Relaxed surfaces of Mo3S4 (R-3)

Miller indices refer to the conventional cell with roughly a = 9.2 Å, c = 10.9 Å. A slab's termination, or an adsorbate's site, needn't be the most stable one. Unless it was free, the lattice is the bulk crystal's, which may come from another functional.

A (10-11) slab with H added as an adsorbate (1 H, 12 Mo and 16 S atoms), relaxed in RPBE with the first 14 atoms held:
29
Lattice="6.5551 0 0 -0.1443 6.5536 0 0 0 25.9588" pbc="T T F"
S 4.673 2.332 6.041
S 1.383 1.25 6.643
Mo 2.582 3.344 6.777
S 3.799 5.447 6.986
S 0.622 4.519 7.667
Mo 3.493 1.157 7.827
Mo 4.914 3.593 8.143
Mo 1.191 2.405 8.794
Mo 2.621 4.871 9.086
S 5.495 1.472 9.197
S 2.342 0.58 9.942
S 4.753 4.832 10.226
Mo 3.593 2.665 10.291
S 1.402 3.708 10.855
S 4.416 2.244 12.608
S 1.1 1.179 13.223
Mo 2.272 3.266 13.153
S 3.481 5.342 13.57
S 0.4 4.381 14.328
Mo 3.244 1.101 14.443
Mo 4.642 3.464 14.733
Mo 1.054 2.239 15.401
Mo 2.446 4.577 15.651
S 5.295 1.313 15.824
S 2.105 0.347 16.576
Mo 3.375 2.401 16.791
S 4.507 4.495 16.963
S 1.242 3.201 17.742
H 1.207 4.578 17.729

A (10-11) slab with H added as an adsorbate (1 H, 12 Mo and 16 S atoms), relaxed in RPBE with the first 14 atoms held:
29
Lattice="6.5551 0 0 -0.1443 6.5536 0 0 0 25.9588" pbc="T T F"
S 4.673 2.332 6.041
S 1.383 1.25 6.643
Mo 2.582 3.344 6.777
S 3.799 5.447 6.986
S 0.622 4.519 7.667
Mo 3.493 1.157 7.827
Mo 4.914 3.593 8.143
Mo 1.191 2.405 8.794
Mo 2.621 4.871 9.086
S 5.495 1.472 9.197
S 2.342 0.58 9.942
S 4.753 4.832 10.226
Mo 3.593 2.665 10.291
S 1.402 3.708 10.855
S 4.386 2.188 12.598
S 1.104 1.144 13.197
Mo 2.257 3.249 13.182
S 3.538 5.284 13.557
S 0.367 4.326 14.301
Mo 3.193 1.051 14.473
Mo 4.594 3.401 14.738
Mo 1.052 2.216 15.394
S 5.308 1.198 15.726
Mo 2.395 4.508 15.667
S 2.101 0.28 16.593
Mo 3.258 2.381 16.89
S 4.532 4.368 16.974
H 5.018 1.289 17.137
S 1.248 3.367 17.579

A (10-11) slab (12 Mo and 16 S atoms), relaxed in RPBE with the first 14 atoms held:
28
Lattice="6.5551 0 0 -0.1443 6.5536 0 0 0 25.9588" pbc="T T F"
S 4.673 2.332 6.041
S 1.383 1.25 6.643
Mo 2.582 3.344 6.777
S 3.799 5.447 6.986
S 0.622 4.519 7.667
Mo 3.493 1.157 7.827
Mo 4.914 3.593 8.143
Mo 1.191 2.405 8.794
Mo 2.621 4.871 9.086
S 5.495 1.472 9.197
S 2.342 0.58 9.942
S 4.753 4.832 10.226
Mo 3.593 2.665 10.291
S 1.402 3.708 10.855
S 4.389 2.214 12.607
S 1.023 1.154 13.217
Mo 2.246 3.246 13.155
S 3.495 5.31 13.58
S 0.345 4.301 14.288
Mo 3.161 1.092 14.459
Mo 4.621 3.438 14.713
Mo 0.912 2.188 15.396
Mo 2.35 4.498 15.683
S 5.192 1.326 15.881
S 2.042 0.3 16.559
Mo 3.241 2.409 16.859
S 4.504 4.426 16.922
S 1.169 3.331 17.571
